Relaxed point defects in AgAu6Sc7O14 (R-3)

Each is one defect in a periodic cell, named by the atoms that it adds and removes. Nearby atoms may have rearranged, and its site needn't be the most stable one. Unless it was free, the lattice is the bulk crystal's, which may come from another functional.

Sc in place of one O atom (Ag4Au24O55Sc29, charge -1), loosely relaxed in r2SCAN:
112
Lattice="0 9.8647 6.1119 8.5431 -4.9323 6.1119 8.5431 4.9323 -6.1119" pbc="T T T"
O 8.613 4.989 -4.008
Sc 6.798 4.544 -3.062
Sc 9.759 3.514 -3.049
Sc 9.203 6.673 -2.96
O 7.945 3.122 -2.212
O 11.028 2.064 -2.099
O 4.896 4.23 -2.083
O 10.482 5.273 -2.025
O 7.339 6.33 -2.004
O 9.785 8.497 -2.026
Au 11.153 2.028 -0.068
Au 4.767 4.377 -0.074
Ag 0.032 -0.002 0.002
Ag 7.859 0.359 0.023
Au 14.077 1.055 -0.022
Au 2.457 2.092 0
Au 13.441 4.239 -0.043
Au 10.397 5.282 0.018
Au 7.339 6.266 0.032
Au 9.726 8.454 0.016
Au 6.72 9.439 -0.041
Au 9.2 11.627 -0.045
Au 5.017 0.678 0.13
Au 8.578 3.075 0.186
Ag 12.436 7.394 0.156
Sc 6.288 2.629 1.374
O 3.03 -1.075 2.004
O 11.572 -1.07 2.037
O 14.125 1.044 2.005
O 11.088 2.084 1.981
O 4.954 4.165 1.99
O 13.508 4.243 1.991
O 1.843 5.287 1.999
O 4.278 7.385 2.047
O 6.737 9.406 1.973
O 12.22 10.482 2.019
O 9.226 11.609 1.974
O 6.087 12.736 1.978
O 2.454 2.117 2.054
O 16.55 3.138 2.08
O 10.363 5.294 2.067
O 7.347 6.257 2.072
O 9.784 8.376 2.056
O 12.807 7.389 2.185
O 8.47 0.018 2.277
O 5.781 1.335 2.858
Sc 9.248 1.78 2.934
O 7.593 3.019 2.887
Sc 3.765 0.727 2.983
Sc 12.285 0.699 2.98
Sc 14.691 2.796 3.036
Sc 3.052 3.876 3.032
Sc 11.673 3.863 2.973
Sc 5.487 6.021 3.021
Sc 14.104 5.991 3.02
Sc 2.466 7.053 3.016
Sc 4.899 9.179 2.999
Sc 10.334 10.186 3.044
Sc 7.335 11.265 2.965
Sc 4.302 12.293 3.014
Sc 9.775 -1.381 3.097
Sc 8.529 4.879 3.144
Sc 11.001 7.004 3.15
Sc 7.947 8.103 3.091
Sc 13.405 9.129 3.163
Sc 6.741 -0.437 3.285
O 5.52 10.913 3.839
O 4.792 -0.813 4.036
O 10.48 0.397 4.038
O 12.872 2.456 3.964
O 9.907 3.513 4.024
O 15.278 4.545 4.049
O 3.665 5.627 4.038
O 0.654 6.697 4.039
O 3.034 8.802 4.036
O 8.532 9.853 3.984
O 11.003 -2.835 4.066
O 12.252 5.567 4.06
O 9.139 6.648 4.116
O 14.695 7.737 4.07
O 6.094 7.768 4.07
O 11.55 8.807 4.108
O 14.021 10.938 4.06
O 7.992 -1.89 4.155
O 4.078 2.556 4.205
Sc 6.117 2.787 4.305
O 6.633 4.83 4.272
Au 7.515 1.042 5.689
Au 10.417 0.391 6.073
Ag 12.84 2.512 6.06
Au 9.805 3.481 6.059
Au 3.662 5.595 6.089
Au 12.201 5.587 6.085
Au 9.15 6.717 6.145
Au 6.143 7.792 6.131
Au 14.67 7.779 6.083
Au 2.947 8.728 6.075
Au 11.545 8.799 6.13
Au 8.015 -1.855 6.175
Au 6.683 4.793 6.265
O 9.778 3.505 8.094
O 12.151 5.619 8.109
O 7.354 1.385 8.18
O 6.674 4.561 8.239
O 9.153 6.732 8.17
O 6.169 7.761 8.198
Sc 4.259 7.363 9.041
Sc 8.545 0.02 9.139
Sc 7.954 3.124 9.106
Sc 10.354 5.283 9.15
Sc 7.345 6.292 9.213
O 8.568 4.887 10.12

Sc in place of one O atom (Ag4Au24O55Sc29, charge -3), relaxed in r2SCAN:
112
Lattice="0 9.8647 6.1119 8.5431 -4.9323 6.1119 8.5431 4.9323 -6.1119" pbc="T T T"
O 8.542 4.934 -3.995
Sc 4.312 2.499 -3.052
Sc 6.704 4.544 -3.077
Sc 12.797 2.5 -3.049
Sc 9.711 3.531 -2.99
Sc 9.106 6.692 -3.04
O 7.262 6.407 -2.053
O 11.014 2.147 -1.991
O 7.893 3.218 -1.951
O 4.857 4.299 -2.034
O 10.342 5.323 -1.974
O 9.725 8.469 -1.916
Sc 8.402 10.051 -1.209
Ag 8.56 0.027 0.045
Au 14.057 0.993 -0.045
Au 5.442 1.076 0.013
Au 2.4 2.134 0.049
Au 10.947 2.128 0.036
Au 4.848 4.282 -0.005
Au 13.438 4.299 0.026
Au 10.363 5.31 0.043
Au 7.245 6.417 -0.017
Ag 4.365 7.569 0.01
Au 6.082 10.202 0.04
Au 9.839 11.97 -0.042
Ag 8.414 14.49 -0.045
Au 7.909 3.194 0.063
Au 9.913 8.24 0.124
Ag 12.968 7.345 0.157
O 16.525 2.993 1.828
O 14.037 1.013 1.981
O 5.378 1.053 2.027
O 4.827 4.229 2.025
O 1.918 5.199 1.986
O 7.286 6.366 2.02
O 3.037 -0.99 2.135
O 11.607 -1.048 2.053
O 8.566 0.034 2.116
O 2.404 2.098 2.102
O 10.889 2.106 2.061
O 7.937 3.187 2.084
O 13.369 4.292 2.058
O 10.331 5.347 2.057
O 9.764 8.434 2.12
O 12.171 10.579 2.091
O 6.092 12.702 2.13
O 4.179 7.399 2.158
O 6.682 9.497 2.216
O 9.103 11.676 2.245
O 12.763 7.397 2.311
Sc 14.635 2.804 2.912
Sc 9.768 -1.381 3.03
Sc 6.698 -0.321 2.971
Sc 12.207 0.746 3.03
Sc 6.048 2.816 3.024
Sc 11.544 3.866 3
Sc 5.427 6.004 2.996
Sc 3.011 3.861 3.092
Sc 8.504 4.953 3.054
Sc 7.876 8.143 3.102
Sc 4.858 9.153 3.066
Sc 13.343 9.182 3.108
Sc 10.289 10.274 3.095
Sc 7.285 11.283 3.073
Sc 3.643 0.739 3.185
Sc 9.079 1.761 3.231
Sc 10.957 7.064 3.2
Sc 2.363 7.031 3.299
Sc 13.978 5.887 3.389
O 15.58 4.483 3.582
O 7.165 1.394 3.905
O 7.9 -1.771 3.959
O 10.433 0.351 4.043
O 12.843 2.5 3.957
O 6.67 4.585 4.036
O 14.028 11.001 4.041
O 10.963 -2.751 4.121
O 4.904 -0.695 4.104
O 4.266 2.489 4.105
O 9.764 3.598 4.061
O 3.684 5.561 4.11
O 11.993 5.553 4.147
O 9.064 6.683 4.109
O 6.063 7.694 4.092
O 11.505 8.889 4.134
O 8.533 9.84 4.094
O 5.438 10.941 4.115
O 3.088 8.9 4.167
Au 14.694 7.922 5.241
Au 7.925 -1.936 5.946
Au 7.931 1.793 6.022
Au 10.532 0.332 6.075
Au 9.955 3.616 6.134
Au 6.611 4.563 6.072
Au 9.098 6.715 6.134
Au 6.074 7.728 6.107
Au 11.592 8.839 6.147
Au 3.698 5.547 6.159
Au 11.951 5.674 6.194
Au 3.155 9.012 6.207
Sc 8.286 0.19 8.089
O 6.562 4.615 8.118
O 6.053 7.758 8.125
O 9.965 3.573 8.209
O 12.166 5.688 8.223
O 9.172 6.724 8.154
O 6.746 1.671 8.252
Sc 7.954 3.179 8.755
Sc 7.311 6.318 9.123
Sc 10.366 5.313 9.286
O 8.906 1.495 9.582
O 8.496 4.902 10.012

Sc in place of one O atom (Ag4Au24O55Sc29, charge +4, atomic moments summing to 0.5 μB), loosely relaxed in r2SCAN:
112
Lattice="0 9.8647 6.1119 8.5431 -4.9323 6.1119 8.5431 4.9323 -6.1119" pbc="T T T"
Ag 8.29 5.005 -5.794
Sc 9.122 6.742 -3.047
Sc 9.841 3.425 -2.949
Sc 6.559 4.56 -2.905
O 11.013 2.055 -2.063
O 7.965 3.223 -2.119
O 7.347 6.305 -2.083
O 9.773 8.401 -2.113
O 4.775 4.242 -2.034
O 10.233 5.273 -2.015
Au 2.178 2.458 -0.058
Au 9.766 8.382 -0.055
Au 9.09 11.628 -0.05
Au 14.018 1.041 0.02
Au 5.807 1.252 -0.042
Au 10.951 2.104 -0.006
Au 7.966 3.227 -0.049
Au 4.832 4.278 -0.01
Au 10.297 5.276 0.046
Au 7.291 6.327 -0.015
Au 6.654 9.491 0.011
Au 13.415 4.211 0.07
Ag 12.877 7.374 0.059
Ag 4.254 7.502 0.099
Sc 3.478 0.31 0.627
O 11.57 -1.018 1.995
O 8.46 0.06 2.033
O 5.266 0.969 1.976
O 2.477 1.887 1.965
O 10.909 2.159 2.032
O 16.443 3.14 2.024
O 7.892 3.195 1.999
O 4.869 4.265 2.008
O 1.78 5.194 1.962
O 7.259 6.334 2.031
O 9.777 8.398 1.983
O 6.612 9.517 2.044
O 12.247 10.507 2.001
O 9.221 11.698 1.974
O 6.069 12.767 2.032
O 3.085 -0.949 2.131
O 14.017 1.027 2.059
O 13.388 4.243 2.093
O 10.35 5.277 2.08
O 12.809 7.371 2.155
O 4.207 7.493 2.284
Sc 9.699 -1.35 2.917
Sc 3.063 3.786 2.935
Sc 2.374 6.879 2.889
Sc 7.345 11.294 2.889
Sc 6.706 -0.36 3.039
Sc 12.132 0.761 3.015
Sc 6.065 2.832 3.003
Sc 17.008 4.915 3.039
Sc 7.924 8.121 2.997
Sc 10.364 10.157 2.969
Sc 9.085 1.789 3.063
Sc 14.575 2.804 3.062
Sc 11.558 3.87 3.14
Sc 8.508 4.947 3.082
Sc 5.468 6.021 3.11
Sc 14.01 5.99 3.123
Sc 10.981 7.021 3.114
Sc 13.43 9.114 3.112
Sc 4.891 9.234 3.245
Sc 3.65 0.655 3.546
O 8.541 9.903 3.91
O 10.915 -2.639 4.037
O 10.318 0.388 4.024
O 7.216 1.428 4.046
O 4.259 2.5 4.05
O 3.605 5.446 4.042
O 0.59 6.636 4.03
O 5.618 11.084 4.046
O 7.907 -1.75 4.053
O 4.925 -0.794 4.148
O 12.786 2.447 4.057
O 9.701 3.53 4.13
O 6.663 4.55 4.072
O 15.251 4.536 4.088
O 9.102 6.717 4.072
O 14.698 7.747 4.104
O 6.155 7.771 4.112
O 11.551 8.828 4.059
O 14.026 10.92 4.087
O 12.18 5.617 4.161
O 3.226 9.578 4.715
Au 3.084 7.707 5.572
Au 10.315 0.412 6.043
Ag 8.587 9.887 6.029
Au 7.855 -1.795 6.092
Au 7.256 1.418 6.104
Au 6.68 4.552 6.117
Au 3.686 5.307 6.093
Au 9.12 6.703 6.115
Au 6.121 7.774 6.134
Au 14.678 7.806 6.124
Au 11.549 8.837 6.083
Au 9.793 3.539 6.187
Au 12.17 5.607 6.209
O 7.296 1.402 8.153
O 6.694 4.562 8.156
O 9.147 6.68 8.159
O 6.093 7.74 8.155
O 9.861 3.553 8.26
O 12.172 5.602 8.265
Sc 4.309 7.344 9.139
Sc 12.757 7.426 9.096
Sc 7.951 3.206 9.174
Sc 7.34 6.302 9.203
Sc 10.32 5.358 9.326
O 8.519 4.93 10.226

Sc in place of one O atom (Ag4Au24O55Sc29, charge -2, atomic moments summing to 0.8 μB), loosely relaxed in r2SCAN:
112
Lattice="0 9.8647 6.1119 8.5431 -4.9323 6.1119 8.5431 4.9323 -6.1119" pbc="T T T"
O 8.54 4.929 -3.978
Sc 4.313 2.497 -3.052
Sc 12.792 2.503 -3.054
Sc 6.701 4.533 -3.064
Sc 9.71 3.521 -2.983
Sc 9.111 6.679 -3.021
O 11.02 2.141 -1.991
O 4.842 4.3 -2.029
O 10.354 5.319 -1.969
O 7.262 6.405 -2.041
O 7.895 3.213 -1.94
O 9.716 8.481 -1.924
Sc 8.395 10.053 -1.196
Au 9.776 11.987 -0.054
Ag 8.543 0.023 0.047
Au 14.059 0.991 -0.043
Au 5.449 1.078 0.023
Au 2.405 2.135 0.046
Au 10.957 2.131 0.033
Au 4.849 4.284 -0.001
Au 13.431 4.29 0.021
Au 7.251 6.422 -0.006
Ag 4.349 7.538 0.008
Au 6.094 10.188 0.022
Ag 8.431 14.555 -0.024
Au 7.91 3.201 0.072
Au 10.367 5.306 0.05
Ag 12.906 7.379 0.143
Au 9.909 8.25 0.119
O 16.529 2.977 1.839
O 14.043 1.013 1.983
O 5.411 1.062 2.045
O 4.829 4.224 2.031
O 1.928 5.202 1.959
O 7.286 6.356 2.031
O 3.035 -0.991 2.123
O 11.602 -1.046 2.051
O 8.549 0.037 2.119
O 2.4 2.101 2.098
O 10.893 2.112 2.058
O 7.925 3.189 2.097
O 13.371 4.282 2.053
O 10.334 5.338 2.067
O 9.774 8.428 2.119
O 12.169 10.581 2.084
O 6.091 12.697 2.14
O 4.169 7.401 2.151
O 6.684 9.493 2.217
O 12.798 7.391 2.299
O 9.104 11.667 2.251
Sc 14.643 2.797 2.928
Sc 9.766 -1.379 3.026
Sc 6.695 -0.327 2.994
Sc 12.209 0.745 3.023
Sc 6.045 2.824 3.046
Sc 11.55 3.863 3.011
Sc 5.424 6.008 2.994
Sc 3.01 3.858 3.09
Sc 8.505 4.958 3.065
Sc 7.878 8.141 3.104
Sc 4.861 9.155 3.062
Sc 13.344 9.198 3.099
Sc 10.287 10.27 3.102
Sc 7.282 11.278 3.08
Sc 3.643 0.737 3.165
Sc 9.085 1.766 3.191
Sc 10.965 7.061 3.198
Sc 13.992 5.895 3.311
Sc 2.366 7.037 3.298
O 15.589 4.511 3.554
O 7.904 -1.771 3.973
O 10.417 0.366 4.04
O 7.194 1.395 3.966
O 12.845 2.495 3.964
O 14.026 10.995 4.043
O 10.961 -2.75 4.117
O 4.895 -0.694 4.102
O 4.259 2.489 4.102
O 9.764 3.584 4.085
O 6.664 4.593 4.052
O 3.666 5.569 4.105
O 12.035 5.555 4.135
O 9.081 6.68 4.111
O 6.058 7.692 4.093
O 11.527 8.876 4.133
O 8.535 9.831 4.098
O 5.425 10.933 4.121
O 3.075 8.897 4.152
Au 14.798 7.867 5.155
Au 7.935 -1.947 5.957
Au 7.819 1.846 6.025
Au 10.514 0.349 6.058
Au 9.906 3.595 6.146
Au 6.599 4.591 6.085
Au 9.102 6.721 6.134
Au 6.071 7.735 6.11
Au 11.592 8.842 6.146
Au 3.672 5.564 6.154
Au 11.941 5.663 6.179
Au 3.157 9.018 6.195
Sc 8.329 0.149 8.086
O 6.834 1.637 8.106
O 6.584 4.6 8.129
O 6.057 7.766 8.131
O 9.901 3.566 8.207
O 12.159 5.683 8.206
O 9.167 6.73 8.153
Sc 7.946 3.191 8.89
Sc 7.31 6.328 9.122
Sc 10.37 5.326 9.276
O 8.914 1.468 9.578
O 8.507 4.935 10.037

Sc in place of one Au atom (Ag4Au23O56Sc29, charge +2), relaxed in r2SCAN:
112
Lattice="0 9.8647 6.1119 8.5431 -4.9323 6.1119 8.5431 4.9323 -6.1119" pbc="T T T"
O 8.543 4.938 -3.997
Sc 9.76 3.536 -3.033
Sc 6.73 4.578 -3.029
Sc 9.148 6.674 -3.041
Sc 8.549 9.852 -2.943
O 10.992 2.103 -2.053
O 7.925 3.144 -2.031
O 4.863 4.241 -2.038
O 10.404 5.302 -2.027
O 7.302 6.377 -2.036
O 9.779 8.453 -2.036
Au 5.516 1.057 -0.004
Au 14.069 1.053 -0.012
Au 2.414 2.09 -0.011
Au 10.981 2.1 -0.023
Au 7.922 3.147 0.003
Au 4.856 4.261 -0.003
Au 13.469 4.312 -0.018
Au 10.388 5.295 0.013
Au 7.292 6.348 0.005
Ag 4.34 7.415 -0.001
Ag 12.696 7.429 0.002
Au 9.777 8.443 0.003
Au 6.678 9.505 -0.005
Au 9.142 11.655 0.001
Ag 8.546 14.755 0.005
O 3.051 -1.062 2.046
O 14.063 1.045 2.023
O 5.53 1.05 2.042
O 2.415 2.103 2.022
O 10.977 2.109 2.013
O 7.917 3.165 2.046
O 16.491 3.211 2.04
O 4.889 4.246 2.032
O 13.435 4.269 2.009
O 1.804 5.288 2.03
O 7.304 6.321 2.048
O 9.786 8.425 2.036
O 6.671 9.498 2.029
O 12.22 10.561 2.042
O 9.157 11.658 2.033
O 6.094 12.701 2.045
O 11.578 -1.052 2.051
O 8.537 -0.004 2.103
O 10.368 5.281 2.055
O 4.264 7.394 2.116
O 12.808 7.393 2.11
Sc 6.72 -0.363 3.037
Sc 3.667 0.713 3.031
Sc 12.228 0.718 3.033
Sc 9.159 1.759 2.953
Sc 14.63 2.821 3.03
Sc 3.06 3.853 3.032
Sc 11.604 3.864 3.039
Sc 8.536 4.938 3.049
Sc 7.935 8.115 3.028
Sc 10.354 10.216 3.032
Sc 7.322 11.259 3.031
Sc 9.761 -1.398 3.069
Sc 6.078 2.822 3.05
Sc 5.48 6.005 3.081
Sc 14.015 6.006 3.064
Sc 2.461 7.045 3.078
Sc 10.99 7.04 3.091
Sc 13.402 9.146 3.08
Sc 4.868 9.151 3.089
Sc 12.812 12.326 3.052
O 4.27 2.465 4.005
O 12.819 2.473 3.994
O 8.538 9.861 3.985
O 10.974 -2.825 4.065
O 7.92 -1.766 4.103
O 4.892 -0.69 4.069
O 10.381 0.385 4.089
O 9.755 3.498 4.07
O 6.71 4.55 4.091
O 15.239 4.588 4.062
O 3.642 5.602 4.077
O 12.208 5.598 4.086
O 0.601 6.707 4.071
O 9.133 6.686 4.072
O 14.668 7.742 4.076
O 6.122 7.754 4.085
O 3.007 8.825 4.076
O 11.568 8.821 4.087
O 5.489 10.933 4.068
O 14.05 10.922 4.064
O 7.34 1.418 4.191
Au 7.914 -1.685 6.127
Au 10.389 0.354 6.116
Sc 7.78 1.331 6.122
Au 9.729 3.48 6.094
Au 6.696 4.473 6.115
Au 3.669 5.611 6.115
Au 12.191 5.594 6.12
Au 9.131 6.715 6.107
Au 6.118 7.76 6.118
Au 14.651 7.763 6.119
Au 3.019 8.816 6.118
Au 11.558 8.816 6.123
Ag 8.533 9.854 6.096
O 7.342 1.402 8.055
O 9.758 3.494 8.118
O 6.692 4.546 8.138
O 9.145 6.728 8.144
O 12.201 5.629 8.153
O 6.109 7.759 8.156
Sc 10.357 5.294 9.143
Sc 7.322 6.327 9.148
Sc 7.936 3.194 9.206
Sc 12.813 7.4 9.163
O 8.539 4.937 10.115

Au in place of one O atom (Ag4Au25O55Sc28, charge +1), loosely relaxed in r2SCAN:
112
Lattice="0 9.8647 6.1119 8.5431 -4.9323 6.1119 8.5431 4.9323 -6.1119" pbc="T T T"
O 8.575 4.923 -4.006
Sc 6.764 4.565 -3.065
Sc 9.765 3.53 -3.031
Sc 9.148 6.682 -3.046
O 4.911 4.231 -2.099
O 10.988 2.092 -2.048
O 7.943 3.146 -1.996
O 10.425 5.3 -2.033
O 7.316 6.343 -2.034
O 9.744 8.471 -2.041
Au 14.099 1.035 -0.057
Au 4.897 4.287 -0.078
Au 5.554 1.036 0.017
Au 2.429 2.071 -0.01
Au 10.959 2.084 -0.014
Au 7.966 3.101 0.047
Au 13.379 4.173 -0.027
Au 10.397 5.293 0.001
Au 7.316 6.34 0.003
Ag 12.23 7.675 0.038
Au 9.64 8.491 -0.002
Au 6.702 9.496 -0.006
Au 9.16 11.656 -0.005
Ag 8.536 0.019 0.101
O 4.804 4.355 1.945
O 3.034 -1.066 2.026
O 11.579 -1.085 2.022
O 14.134 1.038 1.979
O 2.419 2.109 2.023
O 10.965 2.098 2.025
O 16.503 3.162 2.039
O 13.458 4.245 1.998
O 1.866 5.301 2.018
O 10.37 5.293 2.034
O 7.319 6.339 2.041
O 9.752 8.44 2.037
O 6.698 9.513 2.036
O 12.181 10.542 2.023
O 9.148 11.652 2.04
O 6.126 12.674 2.035
O 5.579 1.003 2.069
O 7.991 3.078 2.11
O 4.279 7.428 2.095
O 12.797 7.389 2.107
O 8.498 0.071 2.295
Sc 6.022 2.945 2.696
Sc 12.293 0.708 2.921
Sc 3.664 0.698 3.001
Sc 14.659 2.821 3.037
Sc 11.65 3.883 3.016
Sc 14.074 6.016 3.005
Sc 12.794 12.287 3.008
Sc 9.772 -1.405 3.113
Sc 3.002 3.892 3.056
Sc 8.548 4.937 3.067
Sc 5.482 6.055 3.084
Sc 11.007 7.032 3.092
Sc 2.461 7.069 3.065
Sc 7.939 8.122 3.056
Sc 13.412 9.127 3.056
Sc 4.873 9.172 3.058
Sc 10.338 10.209 3.055
Sc 7.333 11.256 3.067
Sc 6.699 -0.456 3.171
Sc 9.288 1.754 3.169
O 4.253 2.507 3.927
O 4.8 -0.781 4.048
O 12.837 2.449 3.957
O 6.671 4.562 3.974
O 8.538 9.86 4.045
O 14.043 10.911 4.018
O 11 -2.831 4.068
O 7.929 -1.884 4.083
O 10.598 0.317 4.08
O 9.829 3.579 4.063
O 15.25 4.56 4.067
O 3.657 5.63 4.074
O 12.222 5.604 4.067
O 0.636 6.709 4.066
O 9.136 6.687 4.069
O 6.118 7.78 4.091
O 14.669 7.776 4.066
O 3.035 8.841 4.072
O 11.564 8.822 4.073
O 5.494 10.936 4.088
Au 5.978 1.747 5.145
Au 8.263 1.096 5.793
Au 6.659 4.541 6.027
Au 7.939 -1.844 6.119
Au 10.71 0.266 6.114
Ag 12.874 2.526 6.081
Au 9.83 3.549 6.097
Au 3.663 5.643 6.105
Au 12.226 5.607 6.103
Au 9.151 6.725 6.103
Au 6.131 7.791 6.123
Au 14.679 7.759 6.104
Au 3.028 8.814 6.104
Au 11.564 8.804 6.104
O 9.804 3.513 8.124
O 6.67 4.541 8.07
O 12.217 5.639 8.144
O 9.176 6.748 8.132
O 7.34 1.392 8.205
O 6.112 7.779 8.159
Sc 8.517 0.034 9.148
Sc 7.936 3.144 9.096
Sc 10.354 5.289 9.145
Sc 7.334 6.274 9.085
Sc 12.828 7.392 9.142
O 8.537 4.922 10.073
Ag 8.543 4.907 12.199

Au in place of one O atom (Ag4Au25O55Sc28, charge +3), loosely relaxed in r2SCAN:
112
Lattice="0 9.8647 6.1119 8.5431 -4.9323 6.1119 8.5431 4.9323 -6.1119" pbc="T T T"
O 8.569 4.922 -4.012
Sc 9.771 3.533 -3.059
Sc 9.151 6.682 -3.069
Sc 6.775 4.56 -3.036
O 10.991 2.092 -2.066
O 4.907 4.233 -2.078
O 9.719 8.48 -2.07
O 7.962 3.145 -1.988
O 10.421 5.298 -2.039
O 7.324 6.355 -2.039
Au 4.906 4.268 -0.05
Ag 12.004 7.683 -0.054
Ag 8.554 0.018 0.041
Au 5.565 1.057 0.039
Au 14.097 1.057 -0.045
Au 2.432 2.07 -0.026
Au 11.021 2.106 -0.047
Au 13.481 4.27 -0.031
Au 10.385 5.264 -0.01
Au 7.315 6.323 0
Ag 4.351 7.433 -0.032
Au 9.522 8.531 -0.031
Au 6.689 9.504 0.001
Au 9.168 11.652 -0.015
Au 7.939 3.094 0.058
O 3.075 -1.057 2.035
O 11.6 -1.082 1.997
O 14.141 1.037 1.977
O 2.426 2.098 2.009
O 11.037 2.118 1.979
O 16.494 3.171 1.992
O 4.852 4.304 1.982
O 13.473 4.272 1.99
O 1.862 5.298 1.979
O 10.37 5.264 2.02
O 7.313 6.307 2.04
O 9.732 8.437 2.007
O 6.683 9.514 2.041
O 12.2 10.56 2.015
O 9.146 11.652 2.027
O 6.128 12.678 2.049
O 5.602 1.046 2.109
O 7.926 3.07 2.131
O 4.281 7.42 2.091
O 12.816 7.38 2.057
O 8.524 0.054 2.204
Sc 12.313 0.7 2.95
Sc 5.977 2.932 2.916
Sc 6.706 -0.502 2.973
Sc 3.674 0.72 3.033
Sc 9.326 1.768 2.989
Sc 14.672 2.82 3.03
Sc 2.999 3.882 3.029
Sc 11.666 3.889 3.026
Sc 8.551 4.924 3.037
Sc 10.991 7.032 3.034
Sc 2.46 7.058 3.042
Sc 7.931 8.112 3.038
Sc 13.402 9.136 3.035
Sc 10.337 10.209 3.018
Sc 4.293 12.32 3.043
Sc 12.79 12.299 3.041
Sc 9.793 -1.414 3.068
Sc 5.472 6.049 3.064
Sc 14.068 6.015 3.115
Sc 4.871 9.164 3.081
Sc 7.335 11.257 3.073
O 10.99 -2.832 4.048
O 7.929 -1.837 4.046
O 10.557 0.339 4.026
O 4.245 2.506 3.952
O 12.851 2.46 3.954
O 9.827 3.527 4.031
O 11.559 8.803 4.045
O 8.549 9.847 4.022
O 14.041 10.908 4.041
O 4.911 -0.723 4.06
O 6.692 4.557 4.052
O 15.26 4.554 4.074
O 3.651 5.62 4.064
O 12.198 5.62 4.072
O 0.638 6.691 4.056
O 9.145 6.669 4.056
O 6.122 7.759 4.08
O 14.646 7.798 4.09
O 3.019 8.83 4.068
O 5.493 10.932 4.106
Au 8.227 1.09 5.633
Au 7.928 -1.783 6.072
Au 10.679 0.279 6.062
Au 9.81 3.507 6.06
Au 6.711 4.537 6.071
Au 3.666 5.648 6.095
Au 12.218 5.605 6.109
Au 9.143 6.69 6.085
Au 6.131 7.735 6.099
Au 14.672 7.782 6.125
Au 3.045 8.819 6.107
Au 11.564 8.788 6.079
Ag 0.026 9.835 6.096
Au 5.893 1.917 6.161
O 9.778 3.499 8.092
O 6.691 4.542 8.091
O 12.224 5.632 8.143
O 9.157 6.727 8.111
O 6.101 7.705 8.127
O 7.31 1.412 8.214
Sc 8.523 0.031 9.11
Sc 10.365 5.275 9.116
Sc 7.349 6.265 9.142
Sc 7.948 3.141 9.155
O 8.558 4.919 10.091

Au in place of one O atom (Ag4Au25O55Sc28, charge -1), loosely relaxed in r2SCAN:
112
Lattice="0 9.8647 6.1119 8.5431 -4.9323 6.1119 8.5431 4.9323 -6.1119" pbc="T T T"
O 8.563 4.929 -3.999
Sc 9.783 3.541 -3.062
Sc 6.764 4.568 -3.03
Sc 9.155 6.681 -3.028
O 10.989 2.096 -2.099
O 4.914 4.209 -2.054
O 9.779 8.464 -2.057
O 7.966 3.137 -2.024
O 10.436 5.283 -2.041
O 7.321 6.347 -2.028
Au 11.042 2.109 -0.072
Ag 11.998 7.662 -0.124
Au 5.57 1.047 0.014
Au 14.093 1.065 -0.011
Au 2.412 2.075 -0.04
Au 7.955 3.131 0.013
Au 13.441 4.231 -0.035
Au 4.916 4.253 -0.024
Au 10.405 5.265 0.005
Au 7.312 6.326 0.006
Ag 4.302 7.393 -0.015
Au 9.517 8.535 -0.021
Au 6.67 9.487 0.009
Au 9.189 11.674 -0.011
O 3.057 -1.074 2.005
O 11.615 -1.093 2.044
O 14.127 1.015 2.02
O 2.367 2.071 1.98
O 11.121 2.108 1.954
O 16.511 3.166 2.036
O 13.467 4.235 2.039
O 4.934 4.277 2.004
O 1.811 5.308 1.972
O 10.388 5.298 2.045
O 7.333 6.326 2.038
O 9.746 8.429 2.015
O 6.682 9.51 2.042
O 12.228 10.552 2.014
O 9.145 11.664 2.02
O 8.582 -0.057 2.067
O 5.621 1.036 2.057
O 7.928 3.145 2.052
O 4.301 7.409 2.096
O 6.128 12.681 2.063
O 12.761 7.423 2.293
Sc 9.27 1.736 2.808
Sc 3.046 3.86 2.911
Sc 6.758 -0.439 3.002
Sc 3.709 0.711 2.99
Sc 12.287 0.697 3.01
Sc 14.658 2.822 3.005
Sc 11.661 3.867 3.027
Sc 2.466 7.039 3.013
Sc 7.941 8.104 3.023
Sc 10.362 10.216 2.977
Sc 4.293 12.32 3.043
Sc 9.791 -1.405 3.13
Sc 6.069 2.855 3.096
Sc 8.567 4.912 3.072
Sc 5.498 6.009 3.077
Sc 14.075 6.015 3.086
Sc 11.001 7.038 3.138
Sc 4.878 9.148 3.095
Sc 13.413 9.141 3.116
Sc 7.34 11.255 3.058
O 4.22 2.48 3.811
O 11.015 -2.858 4.046
O 4.886 -0.73 4.005
O 10.512 0.357 4.007
O 12.857 2.439 3.99
O 9.832 3.497 3.99
O 3.649 5.592 4.031
O 3.029 8.812 4.048
O 8.556 9.859 3.973
O 7.951 -1.841 4.075
O 15.258 4.52 4.097
O 6.729 4.613 4.053
O 12.202 5.57 4.108
O 0.693 6.711 4.08
O 9.117 6.687 4.077
O 6.134 7.762 4.074
O 14.699 7.794 4.122
O 11.516 8.883 4.102
O 5.512 10.924 4.086
O 14.048 10.945 4.071
Au 7.682 1.322 4.858
Au 10.389 0.389 6.043
Au 9.782 3.469 6.034
Au 7.947 -1.772 6.112
Au 6.705 4.625 6.119
Au 3.676 5.62 6.079
Au 12.219 5.591 6.128
Au 9.139 6.702 6.112
Au 6.136 7.737 6.106
Au 14.691 7.784 6.143
Au 3.038 8.803 6.085
Au 11.557 8.824 6.127
Ag 8.593 9.8 6.074
Ag 0.026 9.864 6.107
Au 5.863 1.959 6.499
O 9.79 3.498 8.078
O 9.179 6.723 8.143
O 6.123 7.707 8.138
O 6.699 4.575 8.182
O 12.248 5.625 8.158
O 7.39 1.386 8.317
Sc 7.957 3.142 9.141
Sc 10.368 5.27 9.094
Sc 8.54 0.021 9.176
Sc 7.355 6.282 9.16
Sc 4.281 7.383 9.152
O 8.598 4.92 10.107
